Relaxed crystal structures

LiGaH4 (I-4), relaxed in r2SCAN:
{"group": "I-4", "cell": {"a": 4.902, "c": 7.04}, "sites": [["Ga", "2a", 0, 0, 0], ["Li", "2c", 0, 0.5, 0.25], ["H", "8g", 0.163, 0.2104, 0.1267]]}
